Relaxed structures from a DFT study of interstitial H near the interface of amorphous Hf0.5Zr0.5O2 on amorphous SiO2

They can include metastable forms and reference structures, such as a clean host or a free molecule. Learned potentials proposed many of the starting structures, and made any amorphous part.

A periodic cell (HHf20O150Si35Zr20, net moment 1 μB), relaxed in r2SCAN:
226
Lattice="11 0 0 0 11 0 0 0 24.4819" pbc="T T T"
O 7.049 3.672 0.067
Si 8.006 2.358 0.188
Hf 8.053 7.334 0.157
Zr 3.288 10.738 0.251
O 0.79 8.637 0.484
O 1.223 3.254 0.553
O 7.057 1.237 0.949
Hf 4.334 7.571 0.914
O 9.328 2.761 1.077
Zr 10.615 4.643 1.13
O 6.25 7.97 1.233
Hf 10.781 10.254 1.244
O 1.556 0.256 1.269
O 8.703 5.786 1.441
O 9.061 8.712 1.389
Zr 7.282 10.064 1.494
O 3.966 0.854 1.903
O 3.386 9.226 1.913
O 9.104 0.123 2.035
Zr 2.23 2.104 2.096
O 0.689 5.869 2.258
O 4.233 3.326 2.504
O 3.448 6.672 2.483
Hf 5.696 1.926 2.734
O 0.237 1.601 3.042
O 7.392 3.03 2.969
O 0.289 9.171 2.982
O 5.832 10.784 2.954
Hf 9.278 1.933 3.091
O 9.825 4.139 3.216
Hf 7.901 5.007 3.197
Hf 1.678 7.626 3.232
O 7.532 9.12 3.312
O 1.724 3.565 3.448
Zr 9.412 8.422 3.531
Zr 3.705 10.436 3.549
O 5.958 5.485 3.617
Zr 3.964 5.005 3.668
O 2.547 0.999 3.986
Zr 0.405 4.997 4.343
O 8.154 0.669 4.359
O 8.349 6.661 4.364
O 10.989 7.1 4.383
O 2.764 8.729 4.54
O 2.225 5.985 4.649
O 5.38 1.694 4.678
Zr 6.687 10.105 4.883
Hf 1.119 1.993 5.032
O 9.984 2.359 5.213
O 4.679 10.186 5.284
O 3.922 3.896 5.397
O 7.618 4.399 5.426
O 9.171 9.259 5.428
O 6.152 8.181 5.5
O 4.485 6.304 5.644
Zr 6.536 6.206 5.691
O 0.274 0.189 5.792
O 1.302 3.863 5.872
Zr 9.187 0.429 6.041
O 10.192 5.244 6.054
Zr 9.791 7.278 6.141
Hf 4.142 8.364 6.181
Hf 4.471 2.199 6.385
Zr 9.026 3.661 6.633
Hf 2.764 5.176 6.622
O 2.446 1.632 6.666
O 7.271 10.71 6.747
O 8.022 6.721 7.114
O 0.433 8.045 7.17
O 8.425 1.836 7.268
Zr 0.843 10.047 7.319
O 2.766 9.753 7.417
O 3.134 7.045 7.499
O 4.876 0.592 7.637
O 5.934 2.918 7.642
H 8.927 9.551 7.799
O 9.615 10.225 7.882
O 3.429 3.699 8.005
O 5.077 8.757 7.963
O 10.997 3.081 8.095
O 1.258 5.507 8.097
O 5.785 5.775 8.2
Zr 6.771 1.024 8.314
Zr 1.82 2.281 8.524
O 8.761 4.249 8.589
O 0.684 0.519 8.698
Hf 1.655 7.409 8.845
Hf 7.772 6.049 9.017
Hf 4.038 10.334 9.034
Hf 5.091 4.039 9.31
Zr 10.806 4.653 9.321
O 9.754 6.506 9.391
Hf 4.899 7.372 9.406
O 3.227 1.222 9.589
O 0.423 8.965 9.63
O 3.171 8.494 9.717
O 6.087 10.46 9.689
O 8.443 1.186 9.786
O 6.935 7.638 9.867
Zr 10.091 10.895 9.945
O 3.777 5.796 10
O 5.932 2.225 10.124
O 6.845 4.666 10.302
O 1.377 3.561 10.389
O 1.087 6.301 10.579
Hf 7.935 2.971 10.705
O 9.048 9.292 10.752
O 9.82 3.689 11.013
Zr 10.422 7.696 11.005
O 3.971 3.641 11.08
Zr 7.032 9.372 11.122
O 3.897 10.567 11.338
O 10.882 0.875 11.364
O 5.094 8.289 11.377
Hf 4.161 1.667 11.453
Hf 2.594 5.087 11.522
Hf 0.285 2.675 12.01
O 8.996 6.651 12.049
Si 4.17 9.286 12.283
O 7.373 10.932 12.271
O 2.37 1.898 12.443
O 7.772 2.495 12.569
O 0.359 7.936 12.704
O 5.379 1.539 12.978
O 1.029 4.38 13.072
O 3.485 5.915 13.088
O 7.268 8.212 13.119
O 2.92 8.704 13.12
Si 6.952 1.214 13.156
Si 8.408 7.07 13.468
O 5.232 9.734 13.463
Si 1.845 1.444 13.945
O 0.331 1.969 13.896
O 1.936 10.868 14.097
O 7.715 5.877 14.305
Si 0.064 7.636 14.257
Si 6.152 8.675 14.262
O 9.649 4.167 14.354
Si 0.243 4.582 14.53
Si 4.31 6.043 14.463
O 5.342 7.317 14.522
O 9.462 7.827 14.451
Si 2.308 9.37 14.482
O 7.355 0.941 14.698
O 5.061 4.615 14.693
O 0.426 6.163 14.766
O 2.805 2.165 15.003
O 0.993 8.66 15.079
Si 8.407 4.748 15.248
O 7.007 9.408 15.424
O 3.422 9.349 15.653
O 7.216 3.8 15.84
O 3.449 6.288 15.834
O 0.713 3.908 15.919
Si 7.628 10.88 15.864
Si 5.599 3.913 16.06
O 9.191 10.953 16.321
O 4.944 2.459 16.383
Si 3.392 2.012 16.498
O 9.153 5.401 16.521
O 3.083 0.53 17.035
O 0.297 1.462 16.951
Si 3.366 9.958 17.15
O 6.844 0.294 17.207
Si 0.89 2.973 17.22
O 5.066 4.836 17.304
Si 4.18 6.207 17.288
Si 9.989 0.686 17.54
O 2.494 2.946 17.475
O 5.276 7.373 17.546
O 4.771 9.857 17.854
Si 8.919 5.721 18.077
O 2.368 9.078 18.062
O 7.581 6.543 18.245
O 9.139 1.838 18.334
Si 6.175 10.379 18.337
O 3.068 6.47 18.436
O 0.152 3.499 18.572
O 10.165 6.588 18.599
Si 6.422 7.521 18.681
O 7.015 9.031 18.668
O 10.339 10.585 18.679
O 8.707 4.364 18.919
Si 2.587 7.873 19.136
Si 9.686 3.12 19.178
O 5.968 0.253 19.657
O 1.196 7.61 19.843
Si 10.653 7.243 19.983
O 5.897 7.097 20.157
Si 9.888 10.216 20.197
O 3.637 8.354 20.289
O 9.857 8.61 20.339
O 8.422 10.783 20.56
Si 7.015 0.517 20.838
O 9.684 2.853 20.79
O 7.201 2.106 20.935
O 10.442 6.164 21.179
Si 4.721 7.539 21.185
O 10.941 10.905 21.222
Si 8.374 2.852 21.755
O 3.944 6.265 21.811
O 7.844 4.328 22.128
O 6.342 10.978 22.193
O 5.405 8.498 22.321
Si 0.441 0.307 22.698
O 1.013 1.841 22.704
Si 10.666 6.562 22.738
O 1.05 7.472 22.661
O 5.225 4.213 22.766
O 2.618 4.084 22.881
Si 3.895 5.122 22.98
O 1.727 10.242 23.03
Si 6.128 9.704 23.133
O 8.56 2.036 23.162
Si 6.707 4.623 23.26
O 9.442 7.432 23.27
Si 1.988 2.78 23.623
Si 1.613 8.631 23.6
O 6.78 6.159 23.662
O 10.805 5.308 23.761
O 7.501 9.304 23.894
O 10.42 10.98 23.878
O 3.195 8.573 23.957
O 3.115 1.77 24.217
O 3.944 5.895 24.393
O 5.254 10.207 24.427

A periodic cell (HHf20O150Si35Zr20, net moment 1 μB), relaxed in r2SCAN:
226
Lattice="11 0 0 0 11 0 0 0 24.4819" pbc="T T T"
O 7.077 3.641 0.092
Si 8.055 2.332 0.19
Hf 8.083 7.323 0.158
Zr 3.312 10.706 0.224
O 1.249 3.242 0.541
O 0.833 8.591 0.504
O 7.099 1.195 0.915
Hf 4.376 7.551 0.907
O 9.374 2.743 1.077
Zr 10.645 4.61 1.129
O 1.593 0.214 1.299
O 6.294 7.969 1.26
Hf 10.818 10.209 1.266
O 8.748 5.725 1.363
O 9.088 8.672 1.429
Zr 7.34 10.044 1.504
O 4.004 0.832 1.855
O 3.448 9.211 1.871
O 9.162 0.12 2.05
Zr 2.277 2.102 2.074
O 0.662 5.888 2.296
O 4.252 3.28 2.447
O 3.451 6.658 2.46
Hf 5.734 1.895 2.659
O 7.447 2.946 2.924
O 5.883 10.785 2.906
O 0.312 1.658 3.034
O 0.307 9.127 3.005
Hf 9.341 1.901 3.134
Hf 7.893 4.934 3.068
O 9.843 4.126 3.218
Hf 1.676 7.577 3.215
O 1.818 3.621 3.428
O 7.615 9.184 3.367
O 5.942 5.427 3.466
Zr 3.734 10.437 3.493
Zr 3.923 4.948 3.617
Zr 9.447 8.374 3.603
O 2.638 1.043 3.963
O 8.308 6.625 4.183
O 8.26 0.638 4.43
Zr 0.392 5.013 4.38
O 0.014 7.1 4.5
O 2.798 8.723 4.478
O 5.494 1.662 4.636
O 2.246 5.995 4.642
Zr 6.729 10.198 4.875
Hf 1.196 2.044 5.014
O 10.047 2.364 5.236
O 4.716 10.196 5.206
O 7.564 4.367 5.298
O 3.959 3.889 5.375
O 6.181 8.23 5.401
Zr 6.598 6.262 5.458
O 9.309 9.191 5.52
O 0.394 0.201 5.64
O 4.546 6.287 5.595
O 1.327 3.91 5.876
O 10.132 5.233 6.06
Hf 4.148 8.341 6.051
Zr 9.316 0.359 6.152
Hf 4.545 2.183 6.305
Zr 9.888 7.296 6.333
Zr 8.923 3.636 6.53
O 2.536 1.682 6.62
Hf 2.825 5.211 6.627
O 7.361 10.57 6.826
O 7.932 6.622 7.05
Zr 1.081 10.089 7.135
O 8.398 1.802 7.228
O 0.572 8.104 7.249
O 3.015 9.719 7.165
O 3.236 7.071 7.535
O 4.922 0.567 7.561
O 5.973 2.865 7.635
H 6.18 9.038 7.72
O 5.285 8.684 7.84
O 10.154 10.562 7.895
O 3.457 3.777 8.009
O 1.261 5.546 8.043
O 0.098 2.914 8.161
Zr 6.819 0.939 8.331
O 8.803 4.224 8.479
O 5.621 5.721 8.47
Zr 1.947 2.302 8.556
O 1.663 0.223 8.756
Hf 7.699 5.982 8.997
Hf 1.732 7.359 8.987
Hf 3.811 10.587 8.96
Zr 10.811 4.629 9.23
Hf 5.165 3.859 9.298
O 9.671 6.494 9.295
Hf 4.835 7.427 9.461
O 3.604 1.599 9.617
O 3.205 8.721 9.568
O 6.01 10.41 9.638
O 8.483 1.019 9.762
O 0.431 8.843 9.811
O 6.888 7.609 9.864
Zr 10.225 10.67 9.877
O 3.363 6.2 10.108
O 6.074 2.159 10.176
O 6.954 4.53 10.263
O 1.455 3.589 10.377
O 0.875 6.166 10.564
Hf 8.043 2.835 10.662
O 9.029 9.259 10.774
O 9.871 3.704 10.928
O 0.099 0.974 10.993
Zr 10.306 7.554 11.013
O 4.071 3.827 11.1
Zr 7.005 9.395 11.068
O 5.031 8.386 11.382
O 3.861 10.73 11.375
Hf 4.229 1.805 11.571
Hf 2.517 5.123 11.569
Hf 0.308 2.674 11.921
O 8.839 6.592 12.051
Si 4.124 9.408 12.28
O 7.283 10.906 12.279
O 2.409 2.004 12.476
O 7.979 2.396 12.545
O 0.341 7.744 12.674
O 5.499 1.698 13.052
O 0.947 4.394 13.072
O 7.178 8.225 13.112
O 2.858 8.768 13.056
Si 7.04 1.224 13.174
O 3.388 5.94 13.16
Si 8.302 7.07 13.472
O 5.147 9.797 13.514
O 0.275 1.914 13.785
Si 1.809 1.476 13.93
O 1.932 10.904 14.068
Si 0.011 7.594 14.234
Si 6.079 8.709 14.261
O 9.573 4.191 14.352
O 7.629 5.908 14.365
O 9.409 7.829 14.394
Si 2.247 9.39 14.439
Si 0.168 4.587 14.529
Si 4.246 6.071 14.508
O 5.261 7.358 14.541
O 7.452 0.928 14.705
O 5.009 4.644 14.723
O 0.363 6.154 14.843
O 2.728 2.189 15.025
O 0.909 8.692 14.993
Si 8.346 4.761 15.267
O 6.969 9.412 15.422
O 3.327 9.333 15.639
O 7.166 3.794 15.848
O 0.644 3.852 15.886
O 3.408 6.296 15.897
Si 7.643 10.853 15.873
Si 5.551 3.915 16.073
O 4.894 2.457 16.378
O 9.199 10.874 16.356
Si 3.343 2.013 16.506
O 9.113 5.39 16.539
O 3.043 0.526 17.033
O 0.276 1.434 16.952
Si 3.337 9.953 17.131
O 6.856 0.304 17.204
Si 0.846 2.956 17.207
O 5.036 4.82 17.338
Si 4.161 6.198 17.336
O 2.447 2.949 17.483
Si 9.983 0.646 17.557
O 5.267 7.358 17.573
O 4.777 9.866 17.767
Si 8.905 5.704 18.097
O 2.383 9.077 18.092
O 9.12 1.802 18.337
O 7.594 6.563 18.28
Si 6.158 10.387 18.315
O 3.065 6.466 18.498
O 0.107 3.491 18.553
O 10.176 6.542 18.613
Si 6.418 7.524 18.698
O 6.988 9.041 18.674
O 10.359 10.565 18.706
O 8.666 4.339 18.923
Si 9.652 3.096 19.17
Si 2.586 7.879 19.175
O 5.944 0.257 19.64
O 1.18 7.637 19.862
Si 10.647 7.223 19.989
O 5.899 7.091 20.172
Si 9.874 10.185 20.208
O 3.637 8.354 20.332
O 9.82 8.577 20.338
O 8.41 10.772 20.54
Si 7.001 0.502 20.821
O 9.673 2.833 20.781
O 7.19 2.089 20.95
O 10.458 6.139 21.185
Si 4.729 7.521 21.207
O 10.921 10.855 21.252
Si 8.374 2.834 21.757
O 3.959 6.235 21.817
O 7.85 4.308 22.149
O 6.342 10.94 22.173
O 5.435 8.455 22.349
Si 0.44 0.27 22.715
O 1.007 1.808 22.706
Si 10.693 6.531 22.742
O 1.073 7.443 22.664
O 5.24 4.185 22.797
O 2.632 4.054 22.864
Si 3.905 5.095 22.986
O 1.734 10.209 23.041
Si 6.157 9.68 23.135
O 8.591 2.018 23.158
Si 6.721 4.6 23.289
O 9.472 7.407 23.275
Si 1.995 2.754 23.606
Si 1.639 8.594 23.607
O 6.786 6.135 23.702
O 10.846 5.279 23.762
O 3.224 8.541 23.939
O 7.537 9.29 23.893
O 10.435 10.942 23.908
O 3.118 1.743 24.201
O 3.946 5.868 24.398
O 5.276 10.184 24.416

A periodic cell (HHf20O150Si35Zr20, net moment 1 μB), relaxed in r2SCAN:
226
Lattice="11 0 0 0 11 0 0 0 24.4819" pbc="T T T"
O 7.065 3.677 0.071
Si 8.024 2.363 0.194
Hf 8.053 7.328 0.157
Zr 3.303 10.749 0.245
O 0.785 8.673 0.508
O 1.227 3.262 0.559
O 7.066 1.237 0.928
Hf 4.328 7.579 0.907
O 9.332 2.758 1.107
Zr 10.617 4.633 1.156
O 6.246 7.972 1.199
O 1.585 0.257 1.288
Hf 10.794 10.292 1.296
O 9.065 8.723 1.376
Zr 7.286 10.072 1.448
O 8.704 5.794 1.464
O 3.982 0.871 1.897
O 3.422 9.247 1.905
O 9.077 0.115 2.078
Zr 2.233 2.113 2.098
O 0.666 5.878 2.29
O 4.218 3.346 2.505
O 3.437 6.687 2.482
Hf 5.686 1.942 2.727
O 5.862 10.797 2.926
O 0.22 1.571 3.025
O 7.395 3.014 2.981
O 0.269 9.152 3.002
Hf 9.267 1.911 3.142
Hf 7.903 4.995 3.209
O 9.819 4.124 3.253
Hf 1.674 7.618 3.265
O 7.5 9.056 3.26
O 1.681 3.552 3.459
Zr 9.4 8.367 3.502
Zr 3.71 10.449 3.542
O 5.964 5.491 3.611
Zr 3.976 5.032 3.671
O 2.556 1.015 3.975
O 8.135 0.628 4.435
Zr 0.384 5.012 4.382
O 8.351 6.647 4.375
O 10.981 7.107 4.431
O 2.771 8.748 4.54
O 5.361 1.709 4.664
O 2.225 5.995 4.654
Zr 6.73 10.087 4.778
Hf 1.137 2.019 5.026
O 9.997 2.32 5.244
O 4.734 10.174 5.235
O 3.923 3.915 5.389
O 7.608 4.385 5.434
O 9.128 9.228 5.389
O 6.203 8.195 5.53
O 4.5 6.33 5.63
O 0.325 0.17 5.704
Zr 6.555 6.213 5.703
O 1.299 3.886 5.886
Zr 9.269 0.319 6.11
O 10.148 5.248 6.091
Zr 9.811 7.311 6.207
Hf 4.167 8.387 6.186
Hf 4.479 2.224 6.388
Zr 9.002 3.613 6.626
Hf 2.781 5.194 6.629
O 2.467 1.65 6.655
O 7.261 10.498 6.897
O 8.272 1.767 7.147
O 8.021 6.728 7.129
O 0.495 8.072 7.163
H 7.042 9.637 7.296
Zr 0.916 10.097 7.264
O 2.868 9.751 7.361
O 3.19 7.047 7.532
O 4.93 0.601 7.592
O 5.914 2.967 7.675
O 9.858 10.375 7.826
O 3.438 3.732 8.004
O 5.154 8.782 7.956
O 0.005 3.009 8.108
O 1.26 5.523 8.074
O 5.792 5.785 8.215
Zr 6.743 1.129 8.412
Zr 1.861 2.272 8.558
O 8.759 4.213 8.579
O 0.997 0.434 8.775
Hf 1.669 7.42 8.85
Hf 7.783 6.047 9.031
Hf 4.042 10.369 9.011
Hf 5.093 4.071 9.338
Zr 10.826 4.638 9.288
O 9.768 6.486 9.371
Hf 4.905 7.393 9.4
O 3.397 1.315 9.575
O 8.465 1.218 9.748
O 3.188 8.536 9.692
O 0.432 8.931 9.662
O 6.083 10.488 9.695
Zr 10.138 10.827 9.813
O 6.945 7.646 9.859
O 3.791 5.817 10.021
O 5.99 2.255 10.139
O 6.868 4.676 10.317
O 1.409 3.567 10.37
O 1.098 6.293 10.564
Hf 7.995 2.99 10.706
O 9.07 9.302 10.746
O 9.858 3.744 11.007
Zr 10.42 7.677 11.001
O 3.997 3.663 11.117
Zr 7.058 9.384 11.109
O 10.897 0.937 11.203
O 3.883 10.594 11.341
O 5.102 8.318 11.364
Hf 4.183 1.684 11.485
Hf 2.594 5.096 11.536
Hf 0.294 2.659 11.979
O 8.966 6.65 12.026
Si 4.173 9.307 12.274
O 7.383 10.933 12.267
O 2.378 1.895 12.437
O 7.847 2.486 12.567
O 0.374 7.879 12.695
O 5.433 1.572 12.986
O 1.039 4.376 13.074
O 3.479 5.932 13.098
O 7.265 8.222 13.109
O 2.925 8.708 13.105
Si 7.002 1.224 13.155
Si 8.397 7.07 13.453
O 5.227 9.75 13.465
Si 1.839 1.437 13.934
O 0.318 1.935 13.857
O 1.951 10.864 14.094
O 7.707 5.88 14.296
Si 0.068 7.616 14.25
Si 6.151 8.686 14.253
O 9.649 4.175 14.351
O 9.465 7.817 14.429
Si 0.245 4.577 14.525
Si 4.313 6.055 14.466
O 5.343 7.328 14.519
Si 2.311 9.362 14.47
O 7.407 0.94 14.694
O 5.062 4.625 14.69
O 0.431 6.154 14.787
O 2.789 2.169 14.993
O 0.988 8.659 15.058
Si 8.406 4.757 15.243
O 7.012 9.409 15.417
O 3.416 9.331 15.65
O 7.217 3.803 15.833
O 3.457 6.295 15.842
O 0.703 3.881 15.908
Si 7.641 10.873 15.863
Si 5.6 3.915 16.052
O 9.197 10.921 16.348
O 4.94 2.46 16.364
Si 3.39 2.01 16.483
O 9.143 5.418 16.517
O 3.089 0.524 17.015
O 0.3 1.444 16.955
Si 3.364 9.952 17.142
O 6.834 0.299 17.189
Si 0.889 2.959 17.215
O 5.071 4.831 17.303
Si 4.193 6.208 17.292
O 2.493 2.937 17.469
O 5.297 7.366 17.544
Si 9.998 0.667 17.555
O 4.768 9.85 17.85
Si 8.928 5.719 18.08
O 2.366 9.079 18.063
O 9.142 1.821 18.342
O 7.607 6.56 18.278
Si 6.171 10.386 18.324
O 3.083 6.477 18.442
O 0.152 3.489 18.565
O 10.187 6.562 18.612
Si 6.434 7.53 18.686
O 7.015 9.044 18.665
O 10.36 10.58 18.704
O 8.705 4.351 18.902
Si 2.592 7.877 19.139
Si 9.687 3.112 19.173
O 5.968 0.273 19.637
O 1.206 7.607 19.854
Si 10.665 7.23 19.994
O 5.901 7.107 20.16
Si 9.885 10.203 20.212
O 3.64 8.361 20.292
O 9.861 8.596 20.346
O 8.413 10.766 20.55
Si 7.014 0.515 20.824
O 9.689 2.857 20.786
O 7.212 2.1 20.942
O 10.463 6.155 21.196
Si 4.72 7.538 21.184
O 10.911 10.897 21.262
Si 8.383 2.854 21.756
O 3.946 6.258 21.803
O 7.84 4.326 22.123
O 6.33 10.968 22.17
O 5.397 8.488 22.332
Si 0.425 0.318 22.727
O 0.998 1.852 22.713
O 1.046 7.481 22.691
O 5.223 4.208 22.779
Si 10.67 6.56 22.756
O 2.613 4.09 22.878
Si 3.893 5.123 22.978
O 1.716 10.258 23.046
Si 6.129 9.701 23.12
O 8.586 2.051 23.167
Si 6.71 4.62 23.26
O 9.437 7.428 23.267
Si 1.984 2.788 23.624
Si 1.601 8.651 23.622
O 6.785 6.155 23.659
O 10.803 5.313 23.79
O 10.421 0.009 23.928
O 7.51 9.305 23.873
O 3.188 8.59 23.961
O 3.113 1.777 24.212
O 3.936 5.902 24.388
O 5.27 10.22 24.418

A periodic cell (HHf20O150Si35Zr20, charge -1), relaxed in r2SCAN:
226
Lattice="11 0 0 0 11 0 0 0 24.4819" pbc="T T T"
O 7.057 3.735 0.055
Hf 8.027 7.366 0.149
Si 7.989 2.402 0.194
Zr 3.316 10.776 0.235
O 1.213 3.288 0.547
O 0.754 8.749 0.504
O 7.008 1.296 0.921
Hf 4.305 7.596 0.927
O 9.3 2.817 1.089
Zr 10.615 4.647 1.183
O 6.225 7.983 1.196
O 1.623 0.274 1.27
O 9.049 8.763 1.366
Hf 10.803 10.384 1.353
O 8.685 5.914 1.549
Zr 7.269 10.121 1.471
O 3.993 0.896 1.885
O 3.433 9.275 1.908
O 9.025 0.181 1.98
Zr 2.233 2.125 2.087
O 0.64 5.911 2.313
O 4.185 3.368 2.529
O 3.414 6.709 2.497
Hf 5.667 1.96 2.754
O 0.187 1.477 2.931
O 5.856 10.816 2.948
O 7.378 3.028 2.993
O 0.216 9.122 2.979
Hf 9.259 1.925 3.125
O 9.805 4.15 3.233
Hf 7.874 5.001 3.259
Hf 1.653 7.645 3.302
O 7.522 9.097 3.269
O 1.576 3.52 3.437
Zr 9.333 8.244 3.385
Zr 3.73 10.466 3.545
Zr 3.973 5.058 3.708
O 5.952 5.501 3.658
O 2.55 1.028 3.942
O 8.199 0.612 4.358
Zr 0.355 5.008 4.408
O 8.359 6.65 4.379
O 10.933 7.133 4.461
O 2.747 8.775 4.544
O 2.182 6.002 4.65
O 5.349 1.713 4.681
Zr 6.717 10.074 4.873
Hf 1.142 2.009 5.023
O 10.021 2.377 5.186
O 9.228 9.1 5.283
O 4.718 10.166 5.252
O 3.887 3.889 5.375
O 7.633 4.415 5.462
O 6.166 8.148 5.511
O 0.309 0.183 5.637
O 4.456 6.304 5.636
Zr 6.515 6.192 5.804
O 1.281 3.893 5.874
Zr 9.228 0.352 6.087
O 10.161 5.329 6.106
Hf 4.152 8.384 6.221
Zr 9.822 7.353 6.285
Hf 4.492 2.213 6.437
O 2.438 1.64 6.644
Zr 9.054 3.618 6.66
Hf 2.774 5.172 6.651
O 7.307 10.651 6.719
O 8.052 6.806 7.133
O 8.42 1.807 7.203
O 0.514 8.049 7.15
Zr 0.898 10.116 7.2
O 2.837 9.712 7.356
O 3.184 7.026 7.541
O 4.89 0.569 7.591
O 5.957 2.895 7.68
O 9.874 10.272 7.726
O 3.453 3.701 7.981
O 5.112 8.766 7.977
O 10.988 3.059 8.056
O 1.259 5.511 8.06
O 5.842 5.791 8.115
Zr 6.807 0.904 8.354
Zr 1.809 2.239 8.559
O 8.77 4.261 8.574
O 0.925 0.43 8.707
Hf 1.657 7.414 8.845
Hf 7.796 6.069 9.027
Hf 3.975 10.37 9.03
Hf 5.111 4.025 9.325
Zr 10.82 4.642 9.302
O 9.795 6.523 9.329
H 8.076 10.069 9.296
Hf 4.896 7.398 9.423
O 3.334 1.298 9.567
O 0.4 8.895 9.648
O 8.44 1.339 9.721
O 3.163 8.505 9.714
O 5.896 10.579 9.75
Zr 9.991 10.701 9.769
O 6.951 7.638 9.867
O 3.828 5.786 10.011
O 5.942 2.271 10.178
O 1.39 3.53 10.343
O 6.841 4.71 10.277
O 1.118 6.237 10.524
Hf 7.957 3.003 10.695
Zr 7.166 9.439 10.946
O 9.85 3.74 11.001
Zr 10.462 7.638 11.048
O 10.795 0.928 11.085
O 3.965 3.635 11.093
O 9.256 9.289 11.108
O 5.129 8.373 11.334
O 3.792 10.599 11.383
Hf 4.223 1.658 11.453
Hf 2.589 5.059 11.52
Hf 0.271 2.584 11.93
O 8.982 6.562 11.987
O 7.307 10.939 12.205
Si 4.198 9.322 12.275
O 2.367 1.87 12.399
O 7.826 2.476 12.562
O 0.51 7.651 12.701
O 5.405 1.577 13.021
O 7.296 8.205 13.047
Si 6.976 1.213 13.133
O 1.011 4.332 13.067
O 3.473 5.902 13.079
O 2.968 8.671 13.11
Si 8.411 7.044 13.395
O 5.229 9.751 13.49
O 0.306 1.859 13.813
Si 1.842 1.4 13.889
O 1.982 10.832 14.097
Si 0.116 7.521 14.246
Si 6.187 8.662 14.187
O 7.711 5.877 14.271
O 9.631 4.149 14.366
Si 4.323 6.051 14.432
O 9.513 7.771 14.351
Si 0.235 4.521 14.519
O 5.366 7.308 14.465
Si 2.334 9.323 14.459
O 7.432 0.894 14.658
O 5.063 4.618 14.672
O 0.439 6.082 14.87
O 2.769 2.151 14.965
O 1.004 8.614 15.027
Si 8.393 4.762 15.233
O 7.048 9.353 15.38
O 3.415 9.285 15.666
O 7.211 3.803 15.83
O 3.479 6.305 15.817
Si 7.636 10.827 15.826
O 0.669 3.79 15.898
Si 5.593 3.909 16.032
O 4.935 2.454 16.334
Si 3.389 1.992 16.443
O 9.175 10.875 16.367
O 9.101 5.45 16.515
O 3.123 0.505 16.987
O 0.301 1.373 16.973
O 6.777 0.259 17.124
Si 3.357 9.932 17.139
Si 0.885 2.893 17.209
O 5.057 4.817 17.29
Si 4.215 6.216 17.264
O 2.49 2.896 17.452
O 5.355 7.341 17.505
Si 9.987 0.615 17.564
O 4.739 9.802 17.899
Si 8.928 5.697 18.089
O 2.328 9.096 18.068
Si 6.158 10.366 18.295
O 9.136 1.773 18.353
O 3.118 6.515 18.421
O 7.627 6.538 18.383
O 0.159 3.427 18.567
O 10.199 6.519 18.63
O 7.03 9.041 18.638
Si 6.443 7.529 18.687
O 10.351 10.537 18.72
O 8.713 4.306 18.873
Si 2.584 7.891 19.133
Si 9.688 3.069 19.169
O 5.987 0.273 19.6
O 1.21 7.571 19.851
Si 10.669 7.203 20.006
O 5.866 7.147 20.155
Si 9.881 10.179 20.233
O 3.608 8.394 20.3
O 9.87 8.571 20.364
O 8.405 10.736 20.569
Si 7.011 0.506 20.806
O 9.682 2.843 20.788
O 7.212 2.091 20.918
O 10.471 6.146 21.224
Si 4.693 7.573 21.187
O 10.895 10.896 21.279
Si 8.367 2.852 21.747
O 3.923 6.29 21.803
O 7.821 4.33 22.088
O 6.304 10.978 22.148
O 5.376 8.513 22.336
Si 0.427 0.342 22.734
O 1.002 1.878 22.692
O 1.034 7.51 22.711
O 5.212 4.243 22.757
Si 10.658 6.591 22.777
O 2.6 4.122 22.872
Si 3.881 5.153 22.975
O 1.725 10.287 23.031
Si 6.121 9.723 23.119
O 8.545 2.064 23.167
Si 6.703 4.651 23.231
O 9.419 7.464 23.261
Si 1.976 2.815 23.615
O 6.793 6.189 23.614
Si 1.583 8.693 23.635
O 10.769 5.354 23.826
O 7.5 9.33 23.869
O 10.444 0.063 23.954
O 3.172 8.612 23.974
O 3.112 1.813 24.202
O 3.933 5.921 24.389
O 5.276 10.251 24.417
